Relaxed structures from a DFT study of an O vacancy in a stack of monoclinic ZrO2(010) between TiN(001) electrodes with 5.5 more O per nm²

They can include metastable forms and reference structures, such as a clean host or a free molecule. Learned potentials proposed many of the starting structures, and made any amorphous part.

A periodic cell (N60O123Ti60Zr56), relaxed in r2SCAN:
299
Lattice="10.6607 0 0 3.6445 10.1684 0 0.5174 -0.2549 30.6042" pbc="T T T"
Ti 5.839 7.705 0.013
N 11.251 2.257 0.12
N 11.961 6.403 0.144
Ti 9.875 6.658 0.063
N 6.124 9.85 0.113
N 8.938 0.422 0.201
N 4.841 1.316 0.153
N 7.217 3.038 0.164
N 3.057 3.894 0.2
N 5.413 5.626 0.196
N 7.847 7.241 0.235
N 3.683 8.141 0.198
N 10.23 8.946 0.23
N 9.572 4.697 0.252
Ti 11.327 2.154 2.142
N 0.367 0.085 2.228
Ti 8.98 0.499 2.203
N 6.885 0.923 2.202
Ti 4.801 1.35 2.186
N 2.738 1.765 2.204
N 9.265 2.592 2.205
Ti 7.209 3.022 2.223
N 5.122 3.469 2.176
Ti 3.042 3.834 2.229
N 11.659 4.292 2.175
N 7.503 5.144 2.228
N 3.371 6.025 2.19
N 9.905 6.822 2.219
N 5.765 7.723 2.2
Ti 3.69 8.193 2.219
N 12.283 8.54 2.2
N 8.152 9.39 2.169
Ti 6.06 9.887 2.181
Ti 9.585 4.671 2.26
Ti 5.425 5.584 2.263
Ti 11.977 6.417 2.253
Ti 7.839 7.253 2.276
Ti 10.231 8.982 2.268
N 4.811 1.341 4.321
Ti 2.741 1.754 4.336
N 11.342 2.184 4.324
Ti 9.279 2.596 4.345
N 7.204 3.034 4.33
Ti 5.121 3.453 4.332
N 3.059 3.88 4.333
Ti 11.669 4.276 4.309
Ti 7.51 5.141 4.35
N 5.442 5.59 4.342
Ti 3.373 6.011 4.311
N 11.97 6.415 4.338
Ti 9.901 6.83 4.348
Ti 5.754 7.724 4.323
N 3.688 8.135 4.35
N 10.211 8.964 4.348
Ti 8.141 9.403 4.291
N 6.071 9.825 4.325
Ti 0.354 0.093 4.378
N 8.952 0.499 4.352
Ti 6.888 0.921 4.35
N 9.59 4.711 4.353
N 7.827 7.272 4.359
Ti 12.283 8.556 4.361
Ti 4.801 1.306 6.449
Ti 7.231 3.025 6.429
Ti 9.601 4.676 6.446
Ti 5.428 5.621 6.431
Ti 11.992 6.393 6.429
Ti 7.81 7.308 6.441
Ti 10.178 8.984 6.44
N 0.337 0.082 6.512
Ti 8.946 0.539 6.468
N 6.883 0.921 6.489
N 2.752 1.76 6.451
Ti 11.345 2.203 6.494
N 9.282 2.602 6.488
N 5.142 3.465 6.453
Ti 3.049 3.885 6.452
N 11.666 4.298 6.499
N 7.519 5.155 6.467
N 3.374 6.011 6.489
N 9.895 6.829 6.491
N 5.747 7.715 6.492
Ti 3.692 8.111 6.456
N 12.274 8.557 6.5
N 8.132 9.393 6.451
Ti 6.078 9.822 6.488
N 4.857 1.417 8.416
N 3.124 3.851 8.44
N 5.471 5.571 8.429
N 11.958 6.47 8.424
N 5.959 9.833 8.441
N 11.387 2.167 8.48
N 7.221 3.031 8.517
N 9.572 4.685 8.471
N 7.853 7.276 8.517
N 10.179 8.946 8.477
N 8.919 0.554 8.604
Ti 5.155 3.478 8.583
N 3.662 8.113 8.585
Ti 0.309 0.152 8.743
Ti 6.889 0.972 8.69
Ti 7.463 5.166 8.73
Ti 9.93 6.731 8.654
Ti 12.243 8.5 8.685
Ti 5.708 7.751 8.8
Ti 3.339 5.999 8.919
Ti 2.89 1.633 9.027
Ti 11.751 4.25 8.971
Ti 9.314 2.698 9.062
Ti 8.277 9.194 9.07
O 3.705 0.391 10.284
O 2.081 5.166 10.339
O 5.089 3.394 10.533
O 10.655 3.563 10.486
O 10.135 6.26 10.518
O 6.084 8.123 10.531
O 10.727 0.548 10.637
O 6.785 0.827 10.604
O 7.467 5.064 10.551
O 4.317 6.111 10.585
O 12.002 8.594 10.575
O 2.46 2.509 10.67
O 8.913 8.619 10.765
O 8.546 2.524 10.952
Zr 8.774 0.289 11.505
Zr 3.529 4.412 11.55
Zr 9.13 4.653 11.576
Zr 6.412 2.516 11.866
Zr 11.535 2.161 11.966
Zr 10.584 7.608 11.98
Zr 7.833 9.81 12.003
Zr 5.226 7.213 12.13
O 4.897 1.306 12.831
O 9.091 6.285 12.85
O 3.65 6.067 12.936
O 10.047 1.102 12.999
O 12.043 8.887 13.05
O 2.173 0.95 13.098
O 2.262 3.574 13.063
O 10.337 3.634 13.122
O 4.984 3.705 13.121
O 7.668 3.717 13.108
O 4.144 8.589 13.146
O 7.473 1.127 13.158
O 6.729 8.595 13.169
O 9.389 8.829 13.248
O 11.634 6.335 13.304
O 6.385 6.169 13.391
Zr 13.3 7.41 14.084
Zr 3.582 2.301 14.15
Zr 8.922 2.343 14.196
Zr 8.027 7.315 14.229
Zr 6.209 4.548 14.622
Zr 11.572 4.646 14.585
Zr 5.335 9.627 14.574
Zr 10.735 9.714 14.638
O 3.426 0.578 15.285
O 8.706 0.669 15.418
O 2.521 5.731 15.375
O 7.87 5.676 15.419
O 2.141 3.212 15.669
O 4.778 3.2 15.668
O 7.453 3.184 15.728
O 10.144 3.255 15.71
O 3.894 8.298 15.678
O 6.558 8.295 15.738
O 9.247 8.288 15.725
O 11.905 8.329 15.697
O 0.749 0.63 15.95
O 6.055 0.646 15.993
O 5.229 5.686 16.035
O 10.553 5.727 16
Zr 3.538 4.615 16.749
Zr 8.886 4.601 16.786
Zr 8.011 9.681 16.766
Zr 13.373 9.696 16.761
Zr 6.183 2.304 17.226
Zr 11.548 2.313 17.202
Zr 5.314 7.393 17.218
Zr 10.662 7.406 17.217
O 4.454 1.233 17.914
O 9.827 1.274 17.922
O 3.611 6.311 17.933
O 8.989 6.283 17.976
O 2.252 3.703 18.247
O 4.968 3.701 18.327
O 7.691 3.695 18.291
O 4.105 8.798 18.33
O 6.771 8.776 18.27
O 9.432 8.786 18.336
O 12.104 8.783 18.251
O 1.813 1.217 18.653
O 7.115 1.213 18.661
O 6.287 6.302 18.664
O 11.611 6.305 18.668
Zr 3.518 2.31 19.38
Zr 8.861 2.281 19.391
Zr 8.001 7.393 19.388
Zr 13.332 7.399 19.382
Zr 6.241 4.594 19.835
Zr 11.58 4.598 19.832
Zr 5.383 9.675 19.827
Zr 10.703 9.666 19.829
O 3.473 0.586 20.521
O 8.797 0.561 20.521
O 2.649 5.662 20.517
O 7.955 5.674 20.539
O 10.131 3.242 20.783
O 2.139 3.2 20.937
O 4.8 3.196 20.869
O 3.948 8.279 20.872
O 6.607 8.284 20.939
O 9.273 8.28 20.877
O 11.938 8.271 20.929
O 7.466 3.207 20.973
O 0.781 0.598 21.26
O 6.141 0.579 21.292
O 5.309 5.661 21.3
O 10.627 5.672 21.3
Zr 3.581 4.583 22
Zr 8.905 4.593 22.005
Zr 8.043 9.669 21.997
Zr 13.384 9.668 21.99
Zr 6.193 2.318 22.437
Zr 11.519 2.323 22.424
Zr 5.347 7.385 22.449
Zr 10.665 7.394 22.428
O 4.481 1.216 23.135
O 3.617 6.303 23.144
O 8.934 6.315 23.145
O 9.795 1.228 23.16
O 2.309 3.715 23.489
O 7.66 3.708 23.544
O 10.315 3.711 23.509
O 4.093 8.77 23.522
O 6.765 8.765 23.481
O 9.429 8.778 23.534
O 12.095 8.789 23.464
O 4.983 3.695 23.552
O 1.817 1.228 23.805
O 7.152 1.26 23.883
O 6.264 6.293 23.93
O 11.628 6.308 23.88
Zr 3.524 2.302 24.583
Zr 8.891 2.325 24.635
Zr 7.972 7.364 24.61
Zr 13.308 7.366 24.59
Zr 5.314 9.719 25.018
Zr 10.679 9.708 24.976
Zr 6.278 4.559 25.104
Zr 11.603 4.616 25.075
O 3.34 0.606 25.729
O 7.923 5.714 25.831
O 8.648 0.692 25.869
O 2.62 5.678 25.871
O 10.214 3.275 26.041
O 3.847 8.297 26.048
O 4.832 3.127 26.081
O 2.19 3.166 26.135
O 9.204 8.282 26.089
O 11.891 8.378 26.088
O 6.495 8.335 26.185
O 5.884 0.535 26.341
O 11.251 0.669 26.308
O 7.526 3.233 26.306
O 10.574 5.832 26.408
O 5.201 5.6 26.469
Zr 7.9 9.65 27.211
Zr 13.317 9.671 27.241
Zr 3.613 4.416 27.283
Zr 9.082 4.668 27.272
Zr 5.124 7.333 27.527
Zr 6.216 2.115 27.56
Zr 11.566 2.252 27.635
Zr 10.59 7.641 27.596
O 4.432 1.135 28.375
O 4.208 8.925 28.465
O 10.034 3.312 28.577
O 2.064 3.787 28.632
O 12.262 8.384 28.64
O 2.086 0.811 28.667
O 7.441 0.963 28.691
O 10.211 0.978 28.695
O 5.281 3.514 28.707
O 3.898 5.992 28.668
O 9.15 8.788 28.67
O 7.775 4.831 28.77
O 10.146 6.162 28.82
O 6.58 7.611 28.797
Ti 0.76 -0.112 29.963
Ti 3.36 1.235 30.051
Ti 9.801 2.399 30.255
Ti 7.393 0.766 30.488
Ti 12.3 4.013 30.527
Ti 7.964 4.888 30.53
Ti 5.522 3.339 30.582
Ti 3.891 5.898 30.576
Ti 12.681 8.303 30.552
Ti 8.813 9.02 30.593

A periodic cell (N60O123Ti60Zr56), relaxed in r2SCAN:
299
Lattice="10.6607 0 0 3.6445 10.1684 0 0.5174 -0.2549 30.6042" pbc="T T T"
Ti 5.004 3.584 0.009
Ti 3.383 6.155 0.005
Ti 5.852 7.715 0.023
Ti 8.301 9.293 0.035
N 11.273 2.242 0.115
N 11.965 6.405 0.143
Ti 9.875 6.656 0.08
N 6.123 9.852 0.119
N 8.945 0.431 0.205
N 4.843 1.323 0.151
N 7.222 3.037 0.159
N 3.065 3.893 0.203
N 9.578 4.693 0.249
N 5.422 5.629 0.191
N 7.852 7.24 0.233
N 3.691 8.15 0.195
N 10.236 8.948 0.23
N 0.372 0.087 2.229
Ti 8.987 0.504 2.212
N 6.893 0.925 2.201
Ti 4.806 1.354 2.192
N 2.745 1.767 2.2
Ti 11.335 2.152 2.155
N 9.272 2.593 2.197
Ti 7.217 3.023 2.223
N 5.128 3.473 2.172
Ti 3.049 3.833 2.236
N 11.665 4.292 2.169
N 7.508 5.143 2.222
N 3.377 6.031 2.184
N 9.911 6.822 2.215
N 5.771 7.724 2.195
Ti 3.7 8.199 2.225
N 12.29 8.542 2.195
N 8.159 9.392 2.167
Ti 6.068 9.89 2.192
Ti 9.586 4.67 2.261
Ti 5.435 5.588 2.261
Ti 11.98 6.418 2.254
Ti 7.845 7.25 2.276
Ti 10.236 8.985 2.269
N 4.816 1.343 4.32
Ti 2.747 1.76 4.334
N 11.348 2.187 4.324
Ti 9.285 2.6 4.346
N 7.21 3.036 4.327
Ti 5.127 3.455 4.325
N 3.064 3.883 4.335
Ti 11.673 4.281 4.303
Ti 7.513 5.142 4.349
N 5.447 5.592 4.34
Ti 3.378 6.01 4.306
N 11.975 6.417 4.337
Ti 9.905 6.831 4.345
Ti 5.759 7.725 4.322
N 3.693 8.137 4.347
N 10.217 8.965 4.346
Ti 8.148 9.406 4.284
N 6.077 9.828 4.323
Ti 0.359 0.095 4.385
N 8.958 0.503 4.351
Ti 6.895 0.924 4.355
N 9.594 4.712 4.351
N 7.832 7.274 4.355
Ti 12.289 8.558 4.354
Ti 4.805 1.309 6.438
Ti 7.238 3.028 6.426
Ti 3.051 3.887 6.445
Ti 9.603 4.678 6.441
Ti 5.431 5.622 6.425
Ti 11.997 6.396 6.422
Ti 7.81 7.309 6.431
Ti 10.186 8.987 6.431
N 0.343 0.084 6.521
Ti 8.953 0.544 6.462
N 6.889 0.925 6.489
N 2.758 1.763 6.459
Ti 11.351 2.209 6.482
N 9.287 2.606 6.5
N 5.146 3.465 6.451
N 11.669 4.302 6.504
N 7.521 5.159 6.469
N 3.377 6.012 6.495
N 9.896 6.835 6.489
N 5.75 7.717 6.489
Ti 3.697 8.111 6.45
N 12.28 8.559 6.499
N 8.139 9.394 6.462
Ti 6.081 9.827 6.47
N 4.863 1.407 8.41
N 3.128 3.842 8.444
N 5.473 5.571 8.424
N 11.955 6.482 8.415
N 5.98 9.828 8.431
N 11.394 2.174 8.479
N 7.224 3.036 8.517
N 9.57 4.695 8.47
N 7.85 7.288 8.507
N 10.185 8.957 8.467
N 8.927 0.554 8.611
Ti 5.153 3.474 8.561
Ti 9.915 6.759 8.617
N 3.665 8.114 8.584
Ti 0.317 0.154 8.695
Ti 6.898 0.969 8.653
Ti 7.461 5.167 8.705
Ti 12.248 8.501 8.66
Ti 5.725 7.766 8.767
Ti 11.736 4.271 8.935
Ti 3.338 6.006 8.886
Ti 2.878 1.655 8.992
Ti 9.323 2.704 9.024
Ti 8.264 9.241 9
O 3.694 0.407 10.265
O 2.061 5.178 10.321
O 5.085 3.381 10.53
O 10.656 3.571 10.488
O 10.123 6.265 10.517
O 6.076 8.12 10.53
O 6.796 0.826 10.62
O 7.454 5.064 10.551
O 4.312 6.078 10.584
O 11.999 8.598 10.583
O 10.719 0.568 10.654
O 2.464 2.511 10.694
O 8.928 8.631 10.752
O 8.548 2.53 10.976
Zr 8.779 0.296 11.477
Zr 3.491 4.383 11.499
Zr 9.117 4.662 11.542
Zr 6.42 2.516 11.817
Zr 11.504 2.162 11.926
Zr 10.559 7.634 11.929
Zr 7.835 9.804 11.948
Zr 5.207 7.186 12.081
O 4.888 1.294 12.819
O 3.618 6.057 12.938
O 9.071 6.287 12.851
O 10.039 1.1 13.031
O 2.154 0.953 13.104
O 2.236 3.583 13.067
O 10.306 3.639 13.149
O 4.951 3.698 13.109
O 7.642 3.727 13.118
O 4.135 8.574 13.12
O 12.033 8.892 13.065
O 7.467 1.139 13.19
O 6.724 8.607 13.154
O 11.61 6.337 13.306
O 9.379 8.832 13.255
O 6.368 6.177 13.375
Zr 3.572 2.29 14.1
Zr 13.279 7.399 14.051
Zr 8.903 2.349 14.179
Zr 8.015 7.332 14.185
Zr 5.33 9.596 14.498
Zr 6.151 4.543 14.571
Zr 11.553 4.66 14.552
Zr 10.721 9.727 14.612
O 3.386 0.597 15.305
O 7.772 5.728 15.44
O 2.464 5.755 15.41
O 8.692 0.701 15.47
O 2.134 3.214 15.646
O 4.744 3.206 15.668
O 7.409 3.214 15.711
O 3.838 8.321 15.672
O 6.518 8.302 15.719
O 9.211 8.285 15.734
O 11.878 8.357 15.718
O 10.137 3.285 15.799
O 0.75 0.587 15.945
O 6.027 0.651 15.984
O 5.163 5.703 16.007
O 10.475 5.752 15.965
Zr 3.508 4.631 16.738
Zr 8.781 4.663 16.701
Zr 7.979 9.688 16.747
Zr 13.329 9.687 16.752
Zr 11.629 2.187 17.071
Zr 6.151 2.307 17.202
Zr 5.293 7.395 17.198
Zr 10.635 7.403 17.195
O 4.445 1.234 17.921
O 9.869 1.523 17.937
O 9.021 6.212 18.023
O 3.613 6.314 17.969
O 2.12 3.708 18.246
O 4.926 3.706 18.321
O 7.705 3.678 18.282
O 9.413 8.745 18.335
O 4.082 8.833 18.314
O 6.757 8.759 18.259
O 12.096 8.813 18.26
O 1.855 1.178 18.593
O 7.073 1.173 18.649
O 6.294 6.281 18.62
O 11.637 6.31 18.645
Zr 3.501 2.311 19.386
Zr 7.982 7.381 19.388
Zr 13.344 7.456 19.381
Zr 8.725 2.194 19.472
Zr 6.228 4.597 19.832
Zr 10.651 9.616 19.847
Zr 5.387 9.675 19.828
Zr 11.692 4.722 19.92
O 3.45 0.605 20.535
O 10.133 3.345 20.506
O 7.925 5.679 20.548
O 8.738 0.528 20.551
O 2.652 5.723 20.589
O 4.808 3.196 20.861
O 3.95 8.294 20.863
O 6.601 8.287 20.928
O 9.254 8.271 20.882
O 11.927 8.256 20.927
O 2.163 3.227 20.957
O 7.467 3.198 20.973
O 0.747 0.626 21.208
O 6.121 0.575 21.281
O 5.304 5.668 21.284
O 10.626 5.703 21.32
Zr 8.916 4.611 22.003
Zr 13.39 9.649 22.029
Zr 8.034 9.669 22.019
Zr 3.621 4.565 22.06
Zr 11.553 2.29 22.444
Zr 6.194 2.307 22.461
Zr 5.358 7.376 22.472
Zr 10.664 7.411 22.472
O 4.483 1.218 23.141
O 9.803 1.228 23.138
O 8.931 6.313 23.145
O 3.64 6.299 23.166
O 10.332 3.7 23.428
O 2.329 3.699 23.507
O 4.996 3.696 23.55
O 7.673 3.705 23.528
O 4.096 8.775 23.514
O 6.764 8.76 23.475
O 9.424 8.786 23.541
O 12.097 8.786 23.467
O 1.829 1.207 23.79
O 7.157 1.25 23.874
O 6.276 6.285 23.923
O 11.635 6.301 23.874
Zr 3.534 2.292 24.631
Zr 8.891 2.328 24.65
Zr 7.969 7.368 24.645
Zr 13.308 7.358 24.629
Zr 10.67 9.714 25.016
Zr 6.292 4.558 25.135
Zr 11.618 4.621 25.094
Zr 5.312 9.707 25.052
O 3.34 0.589 25.735
O 7.932 5.709 25.831
O 8.656 0.687 25.854
O 2.62 5.676 25.871
O 10.221 3.284 26.005
O 4.849 3.121 26.078
O 2.204 3.158 26.141
O 3.854 8.298 26.052
O 9.206 8.283 26.099
O 11.892 8.376 26.086
O 6.499 8.318 26.173
O 11.255 0.678 26.303
O 7.536 3.218 26.292
O 5.881 0.538 26.353
O 10.589 5.835 26.403
O 5.204 5.603 26.463
Zr 3.644 4.395 27.338
Zr 9.11 4.671 27.302
Zr 7.892 9.631 27.267
Zr 13.319 9.676 27.276
Zr 6.222 2.108 27.595
Zr 5.124 7.328 27.56
Zr 10.599 7.648 27.63
Zr 11.593 2.243 27.665
O 4.441 1.14 28.376
O 4.217 8.931 28.457
O 10.046 3.305 28.565
O 2.078 3.781 28.634
O 12.276 8.382 28.639
O 2.104 0.795 28.66
O 7.463 0.948 28.684
O 10.221 0.977 28.698
O 5.266 3.525 28.691
O 3.909 5.991 28.671
O 9.166 8.794 28.671
O 7.772 4.821 28.76
O 10.139 6.149 28.811
O 6.603 7.65 28.783
Ti 0.767 -0.118 29.993
Ti 3.35 1.241 30.076
Ti 9.812 2.393 30.275
Ti 7.409 0.765 30.496
Ti 7.963 4.884 30.532
Ti 12.304 4.018 30.569
Ti 12.69 8.299 30.592

A periodic cell (N60O123Ti60Zr56, net moment 1 μB), relaxed in r2SCAN:
299
Lattice="10.6607 0 0 3.6445 10.1684 0 0.5174 -0.2549 30.6042" pbc="T T T"
Ti 5.841 7.709 0.016
Ti 8.294 9.285 0.011
N 11.26 2.249 0.116
N 11.961 6.405 0.143
Ti 9.873 6.66 0.069
N 6.119 9.853 0.115
N 8.938 0.428 0.202
N 4.838 1.32 0.151
N 7.217 3.038 0.161
N 3.058 3.894 0.2
N 9.573 4.696 0.25
N 5.414 5.628 0.193
N 7.846 7.241 0.233
N 3.684 8.146 0.196
N 10.23 8.949 0.229
Ti 11.329 2.154 2.148
N 0.366 0.087 2.228
Ti 8.98 0.503 2.206
N 6.886 0.925 2.201
Ti 4.8 1.353 2.187
N 2.739 1.767 2.201
N 9.266 2.593 2.199
Ti 7.21 3.023 2.22
N 5.122 3.472 2.173
Ti 3.042 3.835 2.23
N 11.66 4.293 2.17
N 7.503 5.145 2.224
N 3.371 6.029 2.185
N 9.905 6.823 2.216
N 5.765 7.725 2.196
Ti 3.692 8.197 2.221
N 12.284 8.542 2.196
N 8.152 9.392 2.166
Ti 6.061 9.89 2.183
Ti 9.583 4.672 2.259
Ti 5.427 5.587 2.261
Ti 11.976 6.419 2.252
Ti 7.839 7.253 2.275
Ti 10.231 8.985 2.267
N 4.811 1.343 4.319
Ti 2.742 1.758 4.334
N 11.343 2.187 4.322
Ti 9.279 2.599 4.345
N 7.204 3.037 4.327
Ti 5.122 3.456 4.328
N 3.059 3.882 4.332
Ti 11.669 4.279 4.304
Ti 7.509 5.143 4.348
N 5.442 5.593 4.34
Ti 3.373 6.012 4.307
N 11.97 6.417 4.336
Ti 9.9 6.832 4.345
Ti 5.755 7.726 4.321
N 3.688 8.137 4.347
N 10.211 8.966 4.346
Ti 8.142 9.406 4.286
N 6.072 9.828 4.324
Ti 0.355 0.096 4.38
N 8.953 0.503 4.35
Ti 6.889 0.924 4.352
N 9.589 4.713 4.351
N 7.828 7.274 4.356
Ti 12.284 8.559 4.356
Ti 4.801 1.309 6.443
Ti 7.233 3.028 6.427
Ti 3.048 3.887 6.447
Ti 9.601 4.679 6.443
Ti 5.427 5.623 6.426
Ti 11.993 6.396 6.424
Ti 7.808 7.31 6.436
Ti 10.18 8.987 6.435
N 0.338 0.085 6.516
Ti 8.946 0.544 6.464
N 6.883 0.925 6.488
N 2.753 1.763 6.451
Ti 11.347 2.208 6.485
N 9.282 2.605 6.492
N 5.143 3.467 6.451
N 11.666 4.301 6.5
N 7.518 5.159 6.467
N 3.374 6.013 6.491
N 9.894 6.833 6.489
N 5.746 7.718 6.49
Ti 3.693 8.112 6.451
N 12.275 8.56 6.498
N 8.133 9.395 6.456
Ti 6.078 9.825 6.481
N 4.858 1.415 8.413
N 3.124 3.846 8.439
N 5.47 5.574 8.426
N 11.956 6.478 8.418
N 5.966 9.834 8.436
N 11.39 2.173 8.478
N 7.221 3.035 8.516
N 9.569 4.691 8.469
N 7.85 7.283 8.511
N 10.18 8.953 8.471
N 8.921 0.557 8.606
Ti 5.151 3.48 8.572
Ti 9.925 6.745 8.637
N 3.662 8.115 8.583
Ti 0.314 0.156 8.716
Ti 6.891 0.974 8.672
Ti 7.461 5.169 8.717
Ti 12.244 8.505 8.672
Ti 5.711 7.755 8.787
Ti 3.335 6.006 8.904
Ti 2.885 1.645 9.013
Ti 9.315 2.702 9.044
Ti 11.744 4.256 8.952
Ti 8.269 9.213 9.036
O 3.7 0.397 10.274
O 2.075 5.172 10.327
O 5.087 3.394 10.531
O 10.656 3.57 10.484
O 7.462 5.069 10.549
O 10.133 6.264 10.517
O 6.082 8.124 10.529
O 10.722 0.562 10.642
O 6.788 0.83 10.61
O 4.313 6.106 10.585
O 12 8.598 10.576
O 2.463 2.512 10.68
O 8.923 8.624 10.757
O 8.546 2.531 10.959
Zr 8.777 0.296 11.489
Zr 3.515 4.407 11.529
Zr 9.125 4.661 11.558
Zr 6.416 2.52 11.842
Zr 11.522 2.164 11.946
Zr 10.576 7.621 11.957
Zr 7.841 9.808 11.976
Zr 5.219 7.209 12.112
O 4.891 1.307 12.82
O 9.085 6.289 12.849
O 3.639 6.07 12.938
O 10.042 1.104 13.008
O 2.159 0.962 13.109
O 2.255 3.586 13.065
O 10.327 3.64 13.129
O 4.972 3.707 13.116
O 7.658 3.726 13.11
O 4.145 8.589 13.14
O 12.043 8.892 13.054
O 7.469 1.135 13.17
O 6.729 8.608 13.163
O 9.388 8.833 13.249
O 11.627 6.34 13.306
O 6.381 6.178 13.384
Zr 3.581 2.3 14.125
Zr 13.294 7.412 14.073
Zr 8.915 2.349 14.183
Zr 8.024 7.327 14.208
Zr 5.337 9.623 14.548
Zr 6.187 4.549 14.599
Zr 11.567 4.655 14.566
Zr 10.735 9.721 14.626
O 3.422 0.584 15.285
O 8.708 0.683 15.433
O 2.503 5.742 15.388
O 7.838 5.699 15.426
O 2.137 3.214 15.663
O 4.767 3.205 15.666
O 7.435 3.2 15.72
O 10.136 3.264 15.737
O 3.876 8.322 15.678
O 6.545 8.3 15.73
O 9.236 8.287 15.727
O 11.898 8.343 15.706
O 0.765 0.629 15.966
O 6.053 0.647 15.995
O 5.208 5.698 16.022
O 10.529 5.735 15.989
Zr 3.532 4.625 16.743
Zr 8.846 4.633 16.744
Zr 8.001 9.685 16.756
Zr 13.359 9.704 16.764
Zr 6.175 2.308 17.215
Zr 11.58 2.279 17.153
Zr 5.308 7.399 17.21
Zr 10.653 7.409 17.206
O 4.446 1.237 17.91
O 9.832 1.354 17.924
O 3.617 6.315 17.949
O 9.002 6.262 17.991
O 2.231 3.705 18.247
O 4.966 3.704 18.323
O 7.712 3.684 18.287
O 4.096 8.815 18.326
O 6.765 8.774 18.264
O 9.424 8.774 18.335
O 12.101 8.799 18.257
O 1.818 1.215 18.639
O 6.294 6.295 18.644
O 7.09 1.205 18.671
O 11.626 6.306 18.652
Zr 8.802 2.237 19.43
Zr 3.518 2.312 19.38
Zr 7.992 7.39 19.386
Zr 13.337 7.423 19.38
Zr 6.238 4.597 19.834
Zr 10.676 9.645 19.84
Zr 5.382 9.679 19.828
Zr 11.626 4.65 19.866
O 3.464 0.592 20.523
O 8.764 0.553 20.538
O 2.637 5.683 20.542
O 7.944 5.675 20.542
O 10.137 3.263 20.705
O 2.149 3.211 20.943
O 4.803 3.198 20.865
O 3.945 8.284 20.869
O 6.601 8.285 20.934
O 9.263 8.276 20.878
O 11.931 8.266 20.929
O 7.466 3.202 20.971
O 0.763 0.607 21.241
O 6.13 0.576 21.291
O 5.301 5.666 21.287
O 10.624 5.683 21.301
Zr 3.594 4.575 22.023
Zr 8.909 4.596 22.007
Zr 8.035 9.669 22.006
Zr 13.385 9.659 22.009
Zr 6.19 2.313 22.448
Zr 11.525 2.314 22.428
Zr 10.662 7.4 22.447
Zr 5.348 7.382 22.457
O 4.478 1.218 23.136
O 9.792 1.229 23.149
O 8.932 6.313 23.144
O 3.622 6.302 23.15
O 2.312 3.71 23.493
O 4.983 3.697 23.548
O 7.66 3.706 23.536
O 10.317 3.708 23.482
O 4.09 8.773 23.518
O 6.761 8.763 23.478
O 9.424 8.78 23.535
O 12.092 8.787 23.465
O 1.816 1.222 23.796
O 7.149 1.257 23.881
O 6.266 6.289 23.923
O 11.628 6.304 23.875
Zr 3.522 2.299 24.6
Zr 8.887 2.326 24.642
Zr 7.967 7.366 24.623
Zr 13.305 7.361 24.606
Zr 5.309 9.716 25.031
Zr 10.671 9.71 24.993
Zr 6.279 4.559 25.116
Zr 11.604 4.618 25.084
O 3.336 0.601 25.729
O 7.922 5.712 25.83
O 8.647 0.689 25.863
O 2.616 5.677 25.87
O 10.214 3.278 26.028
O 3.846 8.298 26.048
O 4.835 3.125 26.077
O 2.192 3.164 26.136
O 9.201 8.283 26.091
O 11.888 8.377 26.087
O 6.493 8.33 26.178
O 5.879 0.536 26.346
O 11.249 0.674 26.305
O 7.526 3.228 26.299
O 10.575 5.834 26.404
O 5.198 5.602 26.463
Zr 7.893 9.643 27.234
Zr 3.622 4.408 27.305
Zr 9.091 4.67 27.284
Zr 13.315 9.673 27.256
Zr 5.12 7.332 27.54
Zr 6.214 2.113 27.573
Zr 11.574 2.249 27.647
Zr 10.59 7.647 27.612
O 4.432 1.14 28.374
O 4.209 8.928 28.46
O 10.035 3.31 28.571
O 2.068 3.783 28.632
O 12.264 8.386 28.639
O 2.091 0.803 28.662
O 7.447 0.959 28.687
O 10.213 0.979 28.696
O 5.272 3.521 28.698
O 3.9 5.992 28.667
O 9.152 8.792 28.669
O 7.771 4.828 28.765
O 10.141 6.158 28.815
O 6.586 7.627 28.791
Ti 0.764 -0.114 29.976
Ti 3.351 1.241 30.061
Ti 9.803 2.394 30.263
Ti 7.396 0.765 30.49
Ti 12.297 4.016 30.547
Ti 7.963 4.888 30.53
Ti 5.519 3.337 30.594
Ti 3.89 5.899 30.59
Ti 12.684 8.304 30.571
